Relaxed structures: amorphous Sn61Ga32Zn7 oxide

A learned potential made each cell by melting and quenching, and DFT then relaxed it at 0 K.

A cell of the glass, with its volume free (Ga12O64Sn22Zn2), relaxed in r2SCAN+rVV10:
100
Lattice="10.7767 0 0 0 10.7767 0 0 0 10.7767" pbc="T T T"
O 6.937 8.246 0.076
O 2.075 7.736 0.244
O 9.504 7.925 0.151
Ga 10.169 4.597 0.459
O 4.52 2.761 0.571
Ga 2.169 9.532 0.615
O 4.108 9.701 0.642
Sn 10.691 1.117 0.709
O 7.503 2.342 0.708
Ga 4.563 4.544 0.722
O 5.944 5.86 0.757
Sn 5.025 7.761 0.759
O 1.781 1.607 0.985
O 0.446 9.99 1.039
O 8.696 10.318 1.289
O 8.839 5.626 1.351
Sn 1.989 6.069 1.376
O 6.013 0.42 1.627
O 3.082 4.408 1.968
Sn 9.959 8.764 1.971
O 0.216 4.467 2.209
O 3.732 6.908 2.227
Ga 2.615 2.596 2.254
Sn 7.774 1.103 2.351
O 9.728 1.674 2.511
O 5.679 8.638 2.543
O 0.549 7.244 2.614
O 2.517 9.679 2.639
Sn 4.439 10.315 2.63
O 3.929 1.502 3.054
O 8.654 7.67 3.121
Sn 9.763 5.889 3.191
Ga 10.448 3.152 3.608
O 8.727 4.147 3.628
O 6.188 5.75 3.592
O 10.505 9.723 3.744
O 6.835 2.179 3.832
O 1.472 2.588 3.791
Ga 7.142 8.543 3.755
O 7.824 10.359 3.949
Sn 4.5 6.652 4.15
Sn 1.561 9.01 4.296
Sn 6.959 4.168 4.473
O 4.964 10.474 4.653
Sn 4.999 1.693 4.788
O 10.745 5.072 4.751
O 3.358 8.224 4.773
O 5.047 3.715 4.941
O 5.959 7.97 5.012
Sn 9.385 0.027 5.13
O 3.096 5.505 5.085
O 10.184 1.872 5.197
O 1.795 10.591 5.533
O 0.731 7.662 5.594
Sn 1.446 1.871 5.705
O 8.348 7.482 5.928
O 3.417 2.03 5.996
Ga 4.57 9.056 5.983
Ga 3.536 3.951 6.134
Sn 1.275 5.752 6.15
O 1.66 3.784 6.525
O 7.415 4.487 6.45
O 6.014 1.906 6.587
O 10.335 9.837 6.584
O 8.393 0.512 6.914
O 4.882 7.088 6.869
Sn 9.941 7.91 7.061
Sn 6.824 7.533 7.218
O 6.069 9.459 7.172
O 3.424 9.57 7.385
Ga 6.178 3.58 7.508
Zn 9.144 4.596 7.518
O 10.418 5.97 7.451
O 0.859 1.203 7.594
O 4.519 4.339 7.678
Sn 1.49 10.045 7.664
Sn 6.581 0.47 7.798
O 2.341 6.301 7.835
Ga 9.82 1.154 8.025
O 9.107 2.803 8.167
O 8.393 8.345 8.427
O 0.534 8.458 8.43
Sn 4.226 6.198 8.543
O 6.531 6.198 8.761
O 4.898 0.594 9.063
O 6.592 2.782 9.116
Ga 3.994 9.754 9.201
Zn 1.234 6.918 9.362
O 4.532 8.005 9.547
O 7.307 0.233 9.643
O 2.245 10.243 9.601
O 9.959 0.224 9.658
O 8.747 4.897 9.704
Ga 8.333 3.026 9.879
Sn 8.518 9.5 10.13
O 3.602 5.585 10.344
O 0.827 5.497 10.609
Sn 7.72 6.399 10.586
Sn 5.814 1.499 10.651
O 10.047 2.825 10.697

A cell of the glass, with its volume free (Ga12O65Sn22Zn3), relaxed in r2SCAN+rVV10:
102
Lattice="10.7653 0 0 0 10.7653 0 0 0 10.7653" pbc="T T T"
Ga 9.422 3.666 0.095
O 2.901 9.478 0.132
O 9.703 9.949 0.139
O 5.773 1.976 0.198
Sn 1.076 1.77 0.303
Sn 0.855 9.393 0.517
Zn 4.051 2.826 0.649
Ga 1.282 5.005 0.608
O 10.069 5.493 0.705
Sn 4.041 6.005 0.737
O 8.275 7.92 0.818
O 5.797 9.229 0.856
O 7.598 0.489 1.126
O 3.001 4.37 1.204
O 7.902 3.738 1.268
O 5.972 6.33 1.372
O 0.629 3.282 1.549
Ga 4.132 9.159 1.517
Ga 8.478 9.708 1.48
O 1.208 0.266 1.757
O 0.413 8.115 1.913
Sn 6.92 2.101 2.026
O 3.501 7.488 2.116
O 5.405 3.544 2.415
O 1.264 5.653 2.615
O 3.051 2.037 2.679
Sn 6.832 5.027 2.689
Ga 10.165 5.719 2.85
O 3.934 10.115 3.046
O 8.393 6.29 3.081
O 8.873 9.672 3.231
Sn 1.474 3.365 3.349
Sn 1.743 7.597 3.274
Ga 2.303 0.355 3.42
O 5.914 1.202 3.518
Ga 4.464 2.615 3.84
O 7.606 3.441 3.787
O 10.343 4.098 3.823
Sn 8.43 8.048 4.129
O 6.373 8.521 4.174
O 3.046 4.075 4.286
O 10.517 7.115 4.267
O 1.682 9.421 4.336
O 1.191 1.625 4.427
O 5.988 5.655 4.43
Sn 5.364 10.376 4.601
O 2.992 7.088 4.807
O 3.772 0.812 5.158
Sn 9.022 3.436 5.213
Sn 5.181 7.25 5.329
O 9.397 1.31 5.391
Ga 2.818 5.371 5.523
O 5.017 2.984 5.566
O 4.344 9.04 5.817
Zn 6.253 4.361 5.988
O 1.119 5.302 6.074
O 8.709 5.368 6.142
O 8.842 8.124 6.083
O 6.803 10.503 6.185
Sn 10.347 6.644 6.275
Sn 2.363 9.056 6.252
Sn 0.503 1.461 6.355
O 4.349 5.701 6.487
O 7.607 2.955 6.577
O 10.518 3.345 6.557
Sn 3.955 1.925 6.88
O 1.766 0.032 7.04
Sn 8.171 1.094 7.043
O 6.307 7.348 6.954
O 0.964 7.848 7.039
O 2.095 2.666 7.181
Sn 7.371 8.894 7.424
Sn 0.95 4.254 7.91
O 10.044 1.464 8.014
O 6.485 4.887 7.953
O 8.848 10.099 7.998
O 4.43 0.448 8.134
Ga 8.33 5.332 8.093
O 10.282 5.768 8.215
O 4.63 3.226 8.251
O 2.505 5.574 8.323
O 2.909 8.712 8.294
Sn 4.55 5.342 8.472
O 7.2 1.374 8.822
Ga 1.79 7.296 8.905
Sn 2.876 10.596 9.134
O 8.094 6.884 9.228
O 6.55 9.244 9.207
Sn 6.414 3.156 9.334
Ga 9.729 0.33 9.434
O 8.336 3.957 9.388
O 0.93 0.057 9.718
O 4.782 6.977 9.765
O 0.277 7.995 9.82
O 0.749 3.774 9.876
Zn 6.386 0.147 10.244
O 2.903 1.627 10.318
O 5.068 4.497 10.305
Ga 9.558 7.074 10.438
Sn 6.55 7.697 10.51
O 9.851 1.834 10.735
O 2.2 6.501 10.668

A cell of the glass, with its volume free (Ga12O66Sn23Zn2), relaxed in r2SCAN+rVV10:
103
Lattice="10.8513 0 0 0 10.8513 0 0 0 10.8513" pbc="T T T"
Sn 8.207 5.668 0.072
O 3.895 4.922 0.227
Sn 9.225 1.095 0.63
Sn 2.037 6.365 0.586
O 6.3 2.019 0.799
Sn 10.056 8.553 0.77
O 0.263 1.811 0.97
O 4.262 10.532 1.06
O 9.847 5.385 1.225
Sn 3.256 3.271 1.315
Ga 5.287 5.739 1.405
O 8.782 2.856 1.544
Sn 6.09 0.049 1.63
O 1.616 4.409 1.59
O 7.042 4.822 1.578
Ga 1.425 0.37 1.758
O 0.649 7.4 1.764
O 6.311 8.802 1.813
O 3.491 6.707 1.949
O 8.102 0.2 2.029
Sn 10.657 3.531 2.037
O 4.829 4.028 2.387
O 9.011 8.143 2.44
O 2.574 1.752 2.556
Sn 6.884 3.019 2.562
O 10.723 10.355 2.61
O 2.3 9.742 2.704
Sn 3.745 8.362 2.957
Sn 10.046 6.498 3.058
O 5.383 1.418 3.196
O 5.532 6.631 3.251
Sn 7.117 8.109 3.553
O 10.719 2.192 3.651
O 10.51 4.676 3.671
O 8.195 6.404 3.919
Ga 0.962 9.193 3.941
Sn 9.452 0.574 3.99
O 7.871 1.966 4.04
O 5.172 9.301 3.982
Ga 4.889 5.012 4.12
Sn 3.644 1.779 4.337
O 3.404 3.804 4.432
O 6.519 4.086 4.427
O 8.225 9.819 4.465
O 10.813 7.622 4.573
O 2.49 7.97 4.55
Ga 7.731 5.256 5.208
O 0.368 10.358 5.243
O 3.179 0.059 5.362
Sn 10.817 3.283 5.465
Zn 6.84 2.296 5.641
Ga 1.335 6.908 5.62
O 1.213 5.024 5.687
O 6.88 7.917 5.681
Ga 4.547 9.72 5.678
O 9.617 1.485 5.845
O 1.699 2.179 5.804
O 4.457 5.719 5.816
O 9.242 4.525 5.908
O 4.902 2.192 5.968
Ga 2.944 4.586 6.074
Ga 7.64 9.565 6.162
O 6.003 10.499 6.521
Sn 1.51 0.329 6.712
O 4.224 8.312 6.77
O 7.107 5.479 6.958
Sn 5.685 6.904 7.135
O 1.631 6.971 7.417
O 7.517 2.608 7.506
O 2.911 3.88 7.745
O 8.228 10.369 7.726
Sn 9.207 1.359 7.81
Sn 4.199 2.339 7.807
O 10.266 3.136 7.775
Sn 8.7 4.426 7.886
O 1.749 9.534 7.96
O 0.071 0.46 8.209
O 2.878 0.959 8.186
O 4.296 6.418 8.512
Sn 3.055 8.074 8.475
O 6.615 8.137 8.529
Sn 6.255 10.117 8.552
Zn 0.337 6.476 8.802
O 5.171 3.715 8.901
O 5.485 1.118 8.953
O 9.415 5.871 9.018
O 4.342 9.62 9.099
Ga 3.537 4.898 9.232
Ga 0.543 9.934 9.406
O 8.408 1.542 9.72
Sn 6.625 2.59 9.736
O 7.766 4.174 9.711
O 1.701 5.384 9.738
O 0.198 8.158 9.897
Sn 3.496 0.244 10.147
O 2.839 7.886 10.437
O 3.419 2.211 10.534
O 6.776 10.12 10.507
Ga 6.726 8.282 10.747
O 9.886 10.276 10.659
O 6.185 6.542 10.835
O 8.478 7.656 10.781
O 1.685 10.612 10.803

A cell of the glass, with its volume free (Ga10O62Sn22Zn3), relaxed in r2SCAN+rVV10:
97
Lattice="10.5359 0 0 0 10.5359 0 0 0 10.5359" pbc="T T T"
O 9.791 4.59 0.157
O 4.748 3.2 0.262
Ga 4.218 1.39 0.377
O 1.834 3.526 0.451
O 6.633 5.828 0.543
O 7.459 3.338 0.663
Sn 0.633 0.526 0.849
Ga 4.575 7.258 0.798
O 6.049 0.286 1.127
Ga 7.524 1.5 1.114
O 3.001 8.25 1.087
O 8.082 8.806 1.262
O 4.115 5.438 1.386
O 9.334 6.719 1.491
O 0.353 9.104 1.498
Sn 5.941 4.223 1.645
O 9.084 0.689 1.824
Sn 10.358 5.101 2.029
O 1.545 6.102 1.997
Sn 7.429 7.104 2.127
O 4 1.311 2.181
O 5.515 7.675 2.445
O 1.103 0.803 2.744
Sn 1.941 8.096 2.776
Zn 5.074 10.295 2.829
Sn 9.37 9.455 2.887
O 7.018 2.228 3.019
O 10.188 3.371 2.957
Ga 3.146 5.117 2.98
O 7.392 5.298 3.03
O 4.866 3.992 3.283
Sn 2.645 1.685 3.532
Zn 8.927 2.027 3.515
O 2.186 3.679 3.602
O 3.369 9.306 3.586
O 8.377 7.912 3.854
O 3.078 6.705 3.954
O 0.418 8.536 4.039
O 10.302 5.598 4.224
O 9.293 0.246 4.435
Sn 4.623 7.908 4.506
O 5.923 9.535 4.499
O 4.366 1.244 4.642
Sn 5.77 2.699 4.551
Ga 0.477 3.867 4.672
Ga 7.308 5.674 4.825
O 5.624 6.289 5.227
O 1.614 1.8 5.303
Sn 9.918 7.301 5.263
O 9.614 2.726 5.503
O 7.077 3.979 5.53
O 4.408 3.641 5.805
Sn 10.463 0.796 5.936
O 6.571 1.571 6.14
O 1.52 4.255 6.209
O 8.324 6.404 6.188
Sn 5.247 10.524 6.178
O 4.168 8.773 6.345
O 0.852 7.163 6.665
Sn 2.843 2.79 6.779
O 9.356 8.701 6.782
O 1.151 10.105 6.903
Sn 8.063 2.834 6.966
Sn 5.222 5.003 7.048
O 3.578 6.265 7.03
O 3.655 0.95 7.112
Ga 1.824 5.745 7.222
O 9.075 1.075 7.391
Sn 7.736 7.836 7.672
O 6.329 9.462 7.657
O 6.015 6.721 7.846
Ga 0.474 8.609 7.892
O 6.745 4.035 8.146
O 1.494 2.144 8.17
Sn 4.329 7.822 8.169
O 9.265 3.764 8.33
O 3.898 3.859 8.255
Sn 2.39 0.249 8.567
O 2.597 8.765 8.653
O 1.537 5.071 8.909
Ga 9.231 0.458 9.118
O 8.36 6.635 9.19
O 8.326 9.181 9.267
O 0.37 10.156 9.347
O 4.614 0.437 9.379
O 0.242 7.554 9.44
Sn 0.443 3.449 9.482
O 7.581 1.101 9.732
Sn 7.971 4.733 9.712
O 3.681 6.487 9.712
Sn 6.358 10.034 9.744
O 5.397 8.302 9.961
Sn 3.299 4.516 10.091
Zn 1.918 7.539 10.234
O 10.092 1.819 10.275
Ga 9.259 7.853 10.444
O 2.418 0.801 10.515

A cell of the glass, with its volume free (Ga12O65Sn22Zn3), relaxed in r2SCAN+rVV10:
102
Lattice="10.8198 0 0 0 10.8198 0 0 0 10.8198" pbc="T T T"
O 1.24 6.84 0.018
Sn 5.911 0.361 0.311
Ga 6.734 6.539 0.289
O 8.493 3.127 0.523
O 1.487 10.029 0.481
O 4.142 1.41 0.572
Sn 2.523 8.244 0.709
O 7.888 10.649 0.897
O 9.696 6.454 1.272
O 6.82 8.059 1.293
Ga 5.813 3.706 1.391
O 0.092 4.11 1.503
Ga 0.821 5.808 1.467
O 6.967 5.236 1.645
O 4.191 7.704 1.587
Sn 8.595 8.885 1.611
O 10.294 1.028 1.65
O 1.918 1.495 1.732
O 6.413 1.938 1.684
Sn 8.907 4.649 1.844
Sn 8.376 1.537 1.956
O 5.161 10.372 2.018
O 4.352 3.676 2.445
Sn 0.985 10.37 2.5
Sn 3.913 1.237 2.637
O 1.504 8.325 2.555
Sn 0.433 2.552 2.74
O 1.795 5.632 2.948
O 10.002 9.513 2.915
Sn 5.377 8.551 2.99
O 9.092 3.062 3.103
O 2.851 10.48 3.444
O 7.693 8.814 3.524
O 7.913 0.646 3.768
O 8.997 5.608 3.774
O 2.642 2.396 3.863
O 0.441 0.878 4.026
O 6.069 6.922 4.073
O 5.106 1.851 4.214
Sn 1.905 7.073 4.271
O 3.763 7.867 4.436
O 0.539 3.432 4.546
Sn 4.126 3.687 4.453
Sn 7.97 7.101 4.635
O 5.295 9.934 4.656
Sn 9.064 10.107 4.686
Ga 10.344 4.866 4.893
Sn 6.429 0.819 5.234
O 3.268 5.35 5.294
Sn 3.378 9.66 5.31
O 5.806 4.381 5.402
O 0.49 6.306 5.456
O 9.386 8.256 5.468
Sn 1.488 1.826 5.564
Zn 5.018 6.372 5.623
O 1.51 8.698 5.553
O 7.766 2.163 6.127
O 7.583 10.329 6.214
O 10.293 10.636 6.155
O 3.197 2.89 6.256
O 2.628 0.343 6.399
Sn 7.535 4.113 6.412
O 7.471 6.296 6.433
O 9.47 4.55 6.467
Ga 10.803 8.892 6.723
O 5.475 0.833 7.098
Ga 3.087 4.71 7.135
Zn 9.43 1.338 7.223
O 0.457 2.159 7.204
O 3.895 9.057 7.234
Zn 10.733 5.927 7.421
Ga 4.051 1.89 7.636
O 4.496 6.188 7.581
O 1.394 4.771 7.701
O 6.654 8.422 7.843
Ga 8.052 7.219 7.988
O 9.901 7.622 8.013
Sn 6.925 10.517 8.189
O 7.017 4.331 8.294
O 0.862 9.534 8.338
Ga 2.648 9.985 8.27
O 4.126 3.637 8.351
O 8.91 10.539 8.604
O 9.185 2.688 8.661
Sn 4.839 7.979 8.695
O 3.198 0.817 8.929
Sn 0.26 3.417 8.856
Ga 5.344 4.841 8.979
O 10.214 5.201 9.351
O 6.756 1.33 9.528
Ga 7.637 3.034 9.645
O 3.187 8.639 9.651
O 5.683 9.781 9.679
O 0.436 1.262 9.818
O 8.07 6.771 9.812
Sn 10.493 10.299 9.794
O 5.282 6.463 9.992
O 1.83 3.436 10.107
Ga 10.011 6.835 10.172
O 5.96 3.825 10.426
Sn 2.278 1.597 10.569
O 9.819 8.716 10.808

A cell of the glass, with its volume free (Ga12O64Sn22Zn2), relaxed in r2SCAN+rVV10:
100
Lattice="10.7031 0 0 0 10.7031 0 0 0 10.7031" pbc="T T T"
O 5.905 2.69 0.135
O 1.519 3.548 0.25
O 8.191 4.342 0.455
Sn 10.243 4.056 0.634
O 5.873 6.761 0.634
Ga 9.296 8.548 0.928
O 1.748 10.518 0.851
O 7.373 9.078 1.059
O 10.145 2.16 1.192
O 0.613 8.168 1.24
O 3.572 1.851 1.284
O 8.754 6.813 1.281
O 5.296 10.677 1.353
Ga 2.35 7.326 1.487
O 3.847 8.602 1.523
Sn 3.098 3.822 1.55
O 7.392 1.362 1.683
Ga 3.437 10.548 1.657
O 9.745 10.104 1.941
Sn 5.506 1.959 2.026
Sn 5.793 8.203 2.147
O 2.332 5.58 2.255
O 4.952 3.892 2.405
O 10.265 4.772 2.538
Sn 9.117 1.195 2.563
Sn 0.861 9.628 2.735
O 1.905 3.162 3.076
O 7.436 4.808 3.167
Sn 8.842 6.136 3.197
O 2.027 8.021 3.259
O 2.372 0.141 3.376
O 4.902 6.738 3.536
O 7.561 7.647 3.628
O 5.137 1.353 3.925
Sn 1.114 4.934 3.876
O 5.545 9.24 3.881
O 10.503 1.335 3.999
Sn 5.685 4.832 4.092
O 8.116 0.557 4.337
O 10.487 9.214 4.41
O 10.382 6.41 4.517
Sn 1.725 1.79 4.582
Ga 6.298 0.113 4.717
Sn 3.307 7.619 4.655
O 4.013 4.026 4.945
O 6.525 3.219 5.138
O 2.325 5.935 5.164
Sn 6.439 7.787 5.314
Sn 9.75 0.074 5.539
O 1.153 3.646 5.478
Ga 4.772 2.406 5.652
O 6.229 5.791 5.779
Ga 0.174 7.869 5.81
O 3.088 1.723 6.029
O 1.973 8.332 6.043
O 4.572 7.801 6.124
O 6.788 9.61 6.103
O 0.894 0.634 6.16
O 6.023 1.183 6.526
Sn 2.806 4.559 6.611
Sn 7.518 2.67 6.716
O 9.796 9.265 6.827
O 7.649 7.391 6.936
O 9.042 1.421 7.001
O 8.526 4.489 7.005
O 3.855 10.102 7.002
O 4.384 3.54 7.417
O 10.427 6.899 7.412
Ga 7.113 5.7 7.46
Ga 3.181 8.22 7.575
Sn 2.239 0.431 7.661
Sn 5.675 9.998 7.771
O 3.246 6.188 7.988
O 1.334 4.378 8.051
Sn 10.084 5.107 8.253
Sn 8.89 8.231 8.274
O 6.739 3.042 8.489
O 1.994 9.291 8.565
Ga 9.723 1.475 8.775
O 4.742 8.329 8.776
O 7.298 9.453 8.904
O 0.61 0.753 9.064
O 2.982 1.685 9.081
O 6.196 5.543 9.068
O 8.548 6.368 9.143
Sn 4.728 2.663 9.192
O 5.469 0.608 9.287
O 9.634 3.303 9.265
Sn 4.577 6.523 9.646
Ga 2.015 5.099 9.674
O 8.297 1.165 9.933
O 9.757 8.987 9.901
Ga 7.638 2.926 10.125
O 0.184 5.567 10.118
Zn 0.965 9.347 10.12
O 3.815 4.388 10.222
O 2.732 6.722 10.47
Zn 1.633 1.573 10.6
Sn 6.847 10.624 10.61
Ga 7.502 6.022 10.684
